Relaxed structures from a DFT study of gaseous SiMeEt; name: ethyl(methyl)silicon

They can include metastable forms and fragments. An ion may have rearranged or come apart. Learned potentials proposed many of the starting structures.

The neutral form of SiMeEt (3 C, 8 H and 1 Si atoms, singlet), relaxed in ωB97X-D3(BJ):
12
pbc="F F F"
Si -0.438 -1.208 -0.427
C 1.391 -1.707 -0.485
H 1.988 -1.313 0.343
H 1.544 -2.785 -0.57
H 1.789 -1.253 -1.406
C -1.459 1.419 0.284
C -0.211 0.532 0.293
H -1.29 2.375 0.787
H -1.78 1.635 -0.738
H -2.296 0.923 0.784
H 0.638 1.03 -0.192
H 0.125 0.352 1.328

The cation of SiMeEt (3 C, 8 H and 1 Si atoms, charge +1, doublet), relaxed in ωB97X-D3(BJ):
12
pbc="F F F"
Si 0.409 -1.399 -0.173
C -0.396 -1.335 1.475
H -0.357 -2.282 2.013
H -1.44 -1.027 1.333
H 0.107 -0.555 2.062
C 0.18 1.392 -0.517
C 0.357 0.071 -1.287
H 0.092 2.208 -1.237
H -0.722 1.39 0.096
H 1.039 1.606 0.122
H 1.235 0.068 -1.94
H -0.503 -0.136 -1.947

The anion of SiMeEt (3 C, 8 H and 1 Si atoms, charge -1, doublet), relaxed in ωB97X-D3(BJ):
12
pbc="F F F"
Si -0.419 -1.23 -0.535
C 1.485 -1.678 -0.419
H 1.85 -1.616 0.616
H 1.68 -2.695 -0.779
H 2.096 -0.99 -1.021
C -1.536 1.353 0.288
C -0.22 0.58 0.189
H -1.419 2.368 0.694
H -2.005 1.441 -0.699
H -2.249 0.818 0.926
H 0.49 1.136 -0.442
H 0.246 0.514 1.183
